Relaxed structures from a DFT study of Ge on Ti's site at the stacking fault on (001) in TiSi2 (Fddd)

They can include metastable forms and reference structures, such as a clean host or a free molecule. Learned potentials proposed many of the starting structures, and made any amorphous part.

A guest at one site (GeSi72Ti35), relaxed in r2SCAN:
108
Lattice="7.1151 4.1322 0 -7.1573 4.1322 0 -1.1788 -2.0661 25.6527" pbc="T T T"
Si 1.161 0.664 1.026
Ti -1.2 2.056 1.029
Ti 3.559 2.056 1.029
Si -3.56 3.448 1.025
Si 1.196 3.447 1.025
Si 5.955 3.447 1.026
Si -1.239 4.796 1.027
Si 3.519 4.798 1.027
Ti 1.159 6.19 1.028
Si 0.024 1.396 3.152
Si -2.41 2.746 3.153
Si 2.349 2.748 3.153
Ti -4.772 4.137 3.15
Ti -0.014 4.138 3.151
Ti 4.743 4.137 3.151
Si -2.376 5.529 3.153
Si 2.382 5.528 3.153
Si -0.051 6.88 3.154
Ti 0.008 0.011 5.279
Si -2.351 1.401 5.275
Si 2.404 1.401 5.271
Si -4.787 2.751 5.276
Si -0.034 2.752 5.275
Si 4.726 2.75 5.276
Ti -2.391 4.143 5.278
Ti 2.366 4.144 5.279
Si 0.001 5.533 5.274
Si -1.216 0.697 7.411
Ti -3.562 2.092 7.394
Ti 1.193 2.093 7.384
Si -5.913 3.481 7.403
Si -1.155 3.484 7.402
Si 3.607 3.487 7.403
Si -3.616 4.834 7.397
Si 1.143 4.842 7.405
Ti -1.208 6.223 7.395
Si 1.181 0.714 9.51
Ti -1.195 2.105 9.545
Ti 3.589 2.089 9.532
Si -3.55 3.481 9.538
Si 1.196 3.48 9.505
Si 5.989 3.477 9.549
Si 3.521 4.844 9.54
Si -1.227 4.851 9.551
Ti 1.173 6.236 9.565
Si -0.003 1.274 11.598
Si 2.42 2.946 11.556
Si -2.421 2.831 11.683
Ti -4.776 4.171 11.679
Ti 0.003 4.163 11.674
Ti 4.763 4.169 11.689
Si -2.387 5.495 11.698
Si 2.387 5.514 11.691
Si -0.032 6.967 11.716
Ge 1.137 2.408 13.635
Si -1.312 3.523 13.819
Si 1.142 5.095 13.847
Si -1.267 0.678 13.908
Ti -3.573 2.067 13.887
Si -5.917 3.391 13.896
Si 3.7 3.497 13.881
Si -3.589 4.801 13.875
Ti -1.223 6.22 13.892
Si -2.363 1.342 16.025
Si -4.829 2.729 16.038
Si 4.647 2.709 16.028
Ti -2.413 4.091 16.009
Ti 2.318 4.069 15.977
Si -0.004 5.458 16.023
Ti -0.04 -0.051 16.055
Si 2.32 1.33 16.06
Si -0.047 2.638 16.071
Ti -2.386 -0.039 18.167
Si -4.732 1.334 18.153
Si 0.029 1.349 18.207
Si -7.208 2.695 18.178
Si -2.437 2.702 18.177
Si 2.308 2.683 18.174
Ti -4.783 4.079 18.201
Ti -0.034 4.087 18.182
Si -2.399 5.476 18.17
Si -1.172 -0.709 20.302
Si -3.603 0.641 20.297
Si 1.16 0.644 20.317
Ti -5.963 2.029 20.29
Ti -1.213 2.035 20.313
Ti 3.552 2.031 20.308
Si -3.562 3.424 20.313
Si 1.189 3.422 20.304
Si -1.249 4.773 20.306
Si -1.22 0.646 22.43
Ti -3.582 2.034 22.432
Ti 1.175 2.039 22.435
Si -5.949 3.423 22.425
Si -1.188 3.43 22.432
Si 3.567 3.428 22.427
Si -3.625 4.775 22.432
Si 1.134 4.779 22.424
Ti -1.229 6.169 22.431
Ti 0 -0.017 24.552
Si -2.359 1.377 24.556
Si 2.397 1.375 24.556
Si -4.794 2.728 24.556
Si -0.039 2.726 24.557
Si 4.718 2.726 24.556
Ti -2.4 4.117 24.555
Ti 2.358 4.118 24.552
Si -0.003 5.508 24.554

A guest at one site (GeSi72Ti35), relaxed in r2SCAN:
108
Lattice="7.1151 4.1322 0 -7.1573 4.1322 0 -1.1788 -2.0661 25.6527" pbc="T T T"
Si 1.173 0.677 1.032
Ti -1.188 2.069 1.032
Ti 3.57 2.069 1.033
Si -3.552 3.457 1.031
Si 1.207 3.459 1.033
Si 5.965 3.46 1.033
Si -1.226 4.81 1.031
Si 3.529 4.809 1.032
Ti 1.169 6.202 1.035
Si 0.02 1.388 3.157
Si -2.41 2.739 3.157
Si 2.347 2.739 3.157
Ti -4.774 4.128 3.155
Ti -0.017 4.129 3.155
Ti 4.74 4.127 3.155
Si -2.377 5.519 3.159
Si 2.378 5.519 3.157
Si -0.054 6.869 3.157
Ti -0.004 -0.004 5.277
Si -2.366 1.384 5.277
Si 2.39 1.384 5.28
Si -4.801 2.737 5.276
Si -0.044 2.737 5.278
Si 4.713 2.737 5.279
Ti -2.405 4.129 5.282
Ti 2.354 4.128 5.281
Si -0.008 5.515 5.278
Si -1.238 0.666 7.4
Ti -3.59 2.055 7.387
Ti 1.167 2.056 7.394
Si -5.938 3.447 7.401
Si -1.18 3.447 7.408
Si 3.578 3.444 7.412
Si -3.642 4.799 7.412
Si 1.117 4.797 7.405
Ti -1.232 6.186 7.391
Si 1.135 0.671 9.527
Ti -1.223 2.059 9.545
Si -3.565 3.427 9.532
Si 1.182 3.433 9.549
Si 5.94 3.434 9.525
Si -1.269 4.808 9.546
Si 3.477 4.811 9.527
Ti 1.138 6.184 9.543
Ti 3.536 2.056 9.569
Ti 4.691 4.108 11.639
Si 0.005 1.303 11.661
Si -2.441 2.798 11.682
Si 2.298 2.787 11.707
Ti -4.792 4.125 11.653
Ti -0.047 4.117 11.687
Si -2.399 5.45 11.705
Si 2.346 5.452 11.682
Si -0.099 6.928 11.658
Si -1.328 0.845 13.696
Si -5.932 3.3 13.731
Si 3.549 3.392 13.836
Ti 1.124 2.032 13.891
Ti -3.623 2.079 13.892
Si -1.202 3.397 13.87
Si 1.115 4.843 13.852
Si -3.662 4.869 13.853
Ti -1.238 6.205 13.872
Ge -0.184 -0.063 15.676
Si 2.467 1.42 16.037
Si 4.547 2.682 16.006
Si -0.039 2.853 16.029
Ti 2.352 4.135 16.013
Ti -2.404 4.154 16.014
Si -0.006 5.393 15.996
Si -2.505 1.458 16.057
Si -4.744 2.749 16.071
Ti -2.326 0.008 18.166
Si -4.691 1.399 18.182
Si 0.087 1.361 18.212
Si 2.338 2.738 18.173
Si -7.135 2.826 18.192
Si -2.383 2.759 18.183
Ti 0.013 4.15 18.184
Ti -4.732 4.157 18.217
Si -2.288 5.58 18.166
Si -1.113 -0.663 20.321
Si -3.551 0.679 20.3
Si 1.184 0.691 20.338
Ti -5.919 2.076 20.309
Ti -1.169 2.08 20.314
Ti 3.591 2.074 20.289
Si -3.522 3.477 20.319
Si 1.222 3.464 20.318
Si -1.199 4.827 20.313
Si -1.192 0.687 22.439
Ti -3.55 2.075 22.428
Ti 1.207 2.084 22.449
Si -5.913 3.463 22.443
Si -1.153 3.47 22.442
Si 3.601 3.463 22.429
Si -3.59 4.82 22.434
Si 1.162 4.817 22.436
Ti -1.194 6.207 22.445
Ti 0.018 0.003 24.563
Si -2.343 1.397 24.561
Si 2.416 1.394 24.565
Si -4.771 2.744 24.56
Si -0.023 2.745 24.567
Si 4.74 2.746 24.562
Ti -2.379 4.137 24.562
Ti 2.376 4.133 24.559
Si 0.019 5.527 24.566

A guest at one site (GeSi72Ti35), relaxed in r2SCAN:
108
Lattice="7.1151 4.1322 0 -7.1573 4.1322 0 -1.1788 -2.0661 25.6527" pbc="T T T"
Si 1.158 0.666 1.04
Ti -1.201 2.056 1.041
Ti 3.554 2.058 1.045
Si -3.566 3.444 1.037
Si 1.194 3.449 1.043
Si 5.948 3.448 1.039
Si -1.246 4.796 1.043
Si 3.514 4.801 1.037
Ti 1.152 6.19 1.042
Si 0.015 1.386 3.166
Si -2.415 2.738 3.165
Si 2.34 2.737 3.168
Ti -4.783 4.125 3.161
Ti -0.025 4.126 3.164
Ti 4.734 4.126 3.161
Si -2.387 5.517 3.167
Si 2.369 5.516 3.165
Si -0.061 6.867 3.167
Ti 0.001 -0.003 5.289
Si -2.362 1.384 5.285
Si 2.395 1.384 5.286
Si -4.797 2.737 5.286
Si -0.039 2.738 5.286
Si 4.719 2.739 5.288
Ti -2.399 4.128 5.289
Ti 2.358 4.13 5.29
Si -0.004 5.516 5.287
Si -1.228 0.674 7.415
Ti -3.577 2.066 7.398
Ti 1.18 2.065 7.399
Si -5.924 3.457 7.415
Si -1.168 3.458 7.415
Si 3.591 3.458 7.418
Si -3.628 4.807 7.417
Si 1.13 4.807 7.418
Ti -1.22 6.197 7.4
Si 1.156 0.692 9.544
Si -3.545 3.441 9.544
Si 1.209 3.441 9.546
Si 5.967 3.443 9.546
Si -1.242 4.822 9.547
Si 3.516 4.826 9.547
Ti -1.194 2.068 9.558
Ti 3.564 2.068 9.56
Ti 1.162 6.2 9.56
Si 0.024 1.338 11.686
Si -2.408 2.809 11.685
Si 2.354 2.812 11.69
Ti -4.771 4.139 11.662
Ti -0.014 4.135 11.674
Ti 4.744 4.144 11.673
Si -2.369 5.475 11.693
Si 2.377 5.469 11.694
Si -0.056 6.937 11.693
Si -1.193 0.741 13.843
Ti -3.556 2.068 13.848
Ti 1.164 2.095 13.843
Si -5.948 3.42 13.809
Si -1.195 3.416 13.846
Si 3.575 3.403 13.841
Si -3.599 4.87 13.804
Si 1.148 4.89 13.842
Ti -1.215 6.212 13.881
Si 2.47 1.508 15.863
Si -4.855 2.671 15.88
Ti 0.033 0.011 16
Si -2.334 1.379 15.987
Si -0.052 2.781 15.988
Si 4.71 2.765 16.001
Ti -2.421 4.148 15.993
Ti 2.362 4.154 16.007
Si 0.017 5.532 16.005
Ge -4.746 4.198 17.901
Si -0.061 1.441 18.138
Si -2.338 2.702 18.133
Si -2.249 5.599 18.149
Ti -2.373 -0.002 18.174
Si -4.723 1.299 18.204
Si -7.28 2.692 18.16
Si 2.326 2.884 18.194
Ti -0.024 4.147 18.175
Si -1.123 -0.667 20.298
Si 1.186 0.623 20.341
Si -3.595 0.663 20.323
Ti 3.544 2.036 20.291
Ti -5.974 2.059 20.315
Ti -1.209 2.054 20.293
Si 1.176 3.443 20.321
Si -3.62 3.468 20.335
Si -1.307 4.776 20.295
Si -1.219 0.667 22.442
Ti -3.584 2.05 22.447
Ti 1.172 2.057 22.445
Si -1.197 3.441 22.44
Si 3.574 3.431 22.432
Si 1.125 4.802 22.441
Ti -1.227 6.186 22.417
Si -5.935 3.456 22.462
Si -3.637 4.782 22.454
Ti -0.012 -0.009 24.575
Si -2.362 1.385 24.573
Si 2.39 1.383 24.573
Si -4.8 2.73 24.576
Si -0.049 2.728 24.572
Si 4.717 2.728 24.562
Ti -2.403 4.12 24.573
Ti 2.351 4.121 24.553
Si -0.013 5.516 24.564

A guest at one site (GeSi72Ti35), relaxed in r2SCAN:
108
Lattice="7.1151 4.1322 0 -7.1573 4.1322 0 -1.1788 -2.0661 25.6527" pbc="T T T"
Si 1.15 0.685 1.047
Ti -1.2 2.065 1.027
Si -3.553 3.444 1.046
Ti 3.558 2.06 1.057
Si 1.207 3.466 1.069
Si 5.948 3.452 1.051
Si -1.236 4.81 1.051
Si 3.509 4.795 1.069
Ti 1.158 6.205 1.057
Si 0.011 1.392 3.172
Si -2.413 2.736 3.173
Si 2.344 2.738 3.186
Ti -4.781 4.13 3.162
Ti -0.027 4.131 3.183
Ti 4.739 4.127 3.183
Si -2.38 5.525 3.183
Si 2.372 5.523 3.186
Si -0.063 6.869 3.183
Ti -0.001 0 5.303
Si -2.362 1.385 5.3
Si 2.397 1.382 5.296
Si -4.797 2.744 5.297
Si -0.038 2.741 5.3
Si 4.717 2.738 5.304
Ti -2.397 4.13 5.303
Ti 2.359 4.131 5.307
Si -0.002 5.52 5.304
Si -1.231 0.671 7.429
Ti -3.579 2.063 7.409
Ti 1.177 2.062 7.409
Si -5.929 3.454 7.428
Si -1.169 3.455 7.429
Si 3.588 3.454 7.43
Si -3.627 4.805 7.428
Si 1.129 4.804 7.43
Ti -1.222 6.194 7.414
Si 1.153 0.687 9.558
Ti -1.197 2.064 9.57
Ti 3.562 2.063 9.57
Si -3.552 3.436 9.558
Si 1.206 3.434 9.558
Si 5.966 3.437 9.559
Si -1.245 4.821 9.559
Si 3.514 4.822 9.56
Ti 1.16 6.197 9.569
Si 0.018 1.329 11.702
Si -2.416 2.797 11.702
Si 2.345 2.8 11.701
Ti -4.776 4.131 11.677
Ti -0.019 4.128 11.678
Ti 4.738 4.13 11.679
Si -2.38 5.464 11.704
Si 2.375 5.463 11.703
Si -0.055 6.932 11.701
Si -1.217 0.741 13.845
Si -5.941 3.399 13.842
Si -1.191 3.4 13.848
Si 3.572 3.395 13.847
Si -3.611 4.868 13.845
Si 1.139 4.869 13.84
Ti -3.58 2.066 13.871
Ti 1.178 2.07 13.866
Ti -1.222 6.205 13.871
Ti -0.004 -0.002 15.974
Si -2.351 1.374 15.996
Si 2.406 1.372 15.978
Si -4.815 2.758 15.984
Si -0.051 2.77 15.979
Si 4.706 2.768 15.997
Ti -2.402 4.135 15.996
Ti 2.358 4.14 15.973
Si 0.014 5.516 15.984
Si -4.725 1.4 18.121
Si 0.043 1.409 18.1
Si -7.19 2.738 18.122
Si -2.422 2.727 18.136
Si 2.316 2.73 18.099
Ti -4.761 4.132 18.132
Ti -0.036 4.141 18.133
Si -2.378 5.545 18.135
Ti -2.377 0.005 18.164
Si 1.108 0.593 20.168
Si 1.251 3.545 20.168
Si -1.143 -0.657 20.279
Si -3.613 0.663 20.279
Ti -5.958 2.067 20.284
Ti -1.17 2.062 20.278
Ti 3.524 2.072 20.278
Si -3.555 3.452 20.263
Si -1.246 4.819 20.263
Ge 1.184 2.071 22.213
Si -1.328 0.611 22.423
Ti -3.572 2.063 22.424
Si -1.272 3.506 22.397
Si 3.686 3.526 22.423
Si -3.527 4.761 22.396
Ti -1.226 6.206 22.424
Si -5.939 3.348 22.456
Si 1.137 4.919 22.456
Ti -0.002 0.011 24.566
Si -2.316 1.41 24.561
Si 2.37 1.42 24.613
Si -4.791 2.738 24.58
Si -0.015 2.71 24.612
Si 4.669 2.722 24.559
Ti -2.403 4.13 24.552
Ti 2.353 4.118 24.566
Si -0.012 5.526 24.58

A guest at one site (GeSi72Ti35), relaxed in r2SCAN:
108
Lattice="7.1151 4.1322 0 -7.1573 4.1322 0 -1.1788 -2.0661 25.6527" pbc="T T T"
Ti 3.545 2.072 1.048
Si 5.989 3.488 1.037
Si 3.474 4.775 1.037
Ti 1.156 6.201 1.036
Si 1.141 0.713 1.089
Ti -1.193 2.062 1.052
Si -3.562 3.45 1.057
Si 1.205 3.418 1.087
Si -1.244 4.814 1.057
Si 0.025 1.392 3.204
Si -2.414 2.727 3.181
Si 2.325 2.737 3.202
Ti -4.778 4.128 3.183
Ti -0.031 4.134 3.184
Ti 4.73 4.13 3.154
Si -2.392 5.535 3.179
Si 2.365 5.521 3.186
Si -0.057 6.875 3.186
Ti -0.002 -0.005 5.318
Si -2.361 1.381 5.3
Si 2.394 1.383 5.313
Si -4.805 2.739 5.31
Si -0.044 2.744 5.314
Si 4.714 2.745 5.301
Ti -2.402 4.131 5.297
Ti 2.356 4.136 5.318
Si -0.002 5.521 5.311
Si -1.232 0.672 7.437
Ti -3.582 2.06 7.418
Ti 1.175 2.062 7.422
Si -5.928 3.454 7.442
Si -1.177 3.457 7.434
Si 3.584 3.454 7.437
Si -3.629 4.802 7.434
Si 1.122 4.804 7.442
Ti -1.225 6.197 7.419
Si 1.154 0.687 9.568
Ti -1.198 2.064 9.576
Ti 3.559 2.064 9.577
Si -3.555 3.432 9.565
Si 1.206 3.436 9.568
Si 5.962 3.436 9.567
Si -1.244 4.822 9.566
Si 3.51 4.821 9.567
Ti 1.158 6.195 9.581
Si 0.017 1.33 11.712
Si -2.413 2.798 11.708
Si 2.344 2.8 11.71
Ti -4.778 4.127 11.685
Ti -0.02 4.13 11.686
Ti 4.737 4.13 11.686
Si -2.383 5.464 11.711
Si 2.374 5.46 11.711
Si -0.059 6.932 11.71
Si -1.216 0.737 13.85
Ti -3.58 2.069 13.875
Ti 1.177 2.069 13.88
Si -5.945 3.398 13.852
Si -1.187 3.397 13.854
Si 3.573 3.399 13.853
Si -3.619 4.867 13.851
Si 1.141 4.866 13.853
Ti -1.222 6.199 13.88
Ti -0.002 0.002 15.981
Si -2.352 1.378 15.992
Si 2.403 1.378 15.997
Si -4.806 2.762 15.992
Si -0.049 2.769 15.999
Si 4.71 2.763 15.997
Ti -2.404 4.136 15.985
Ti 2.358 4.132 15.985
Si 0.004 5.502 15.998
Ti -2.379 0.005 18.14
Si -4.717 1.4 18.12
Si 0.029 1.399 18.114
Si -7.184 2.738 18.114
Si -2.435 2.738 18.12
Si 2.333 2.739 18.135
Ti -4.772 4.134 18.141
Si -2.371 5.531 18.134
Ti -0.017 4.136 18.162
Si -1.139 -0.672 20.237
Si 1.143 0.679 20.238
Ti -5.959 2.05 20.246
Ti -1.195 2.082 20.247
Si -3.599 0.679 20.257
Ti 3.561 2.068 20.281
Si 1.212 3.444 20.272
Si -3.551 3.458 20.257
Si -1.247 4.827 20.272
Si -1.308 0.673 22.297
Si -5.837 3.459 22.293
Ti 1.175 2.039 22.412
Ti -3.571 2.069 22.416
Si -1.181 3.466 22.39
Si 3.602 3.466 22.408
Si -3.635 4.802 22.406
Si 1.146 4.803 22.391
Ti -1.206 6.231 22.411
Ge 0.016 0.002 24.341
Si -0.036 2.844 24.53
Si -0.003 5.424 24.53
Si -2.451 1.445 24.59
Si 2.514 1.455 24.556
Si -4.697 2.684 24.588
Si 4.613 2.684 24.557
Ti -2.4 4.139 24.551
Ti 2.358 4.125 24.55
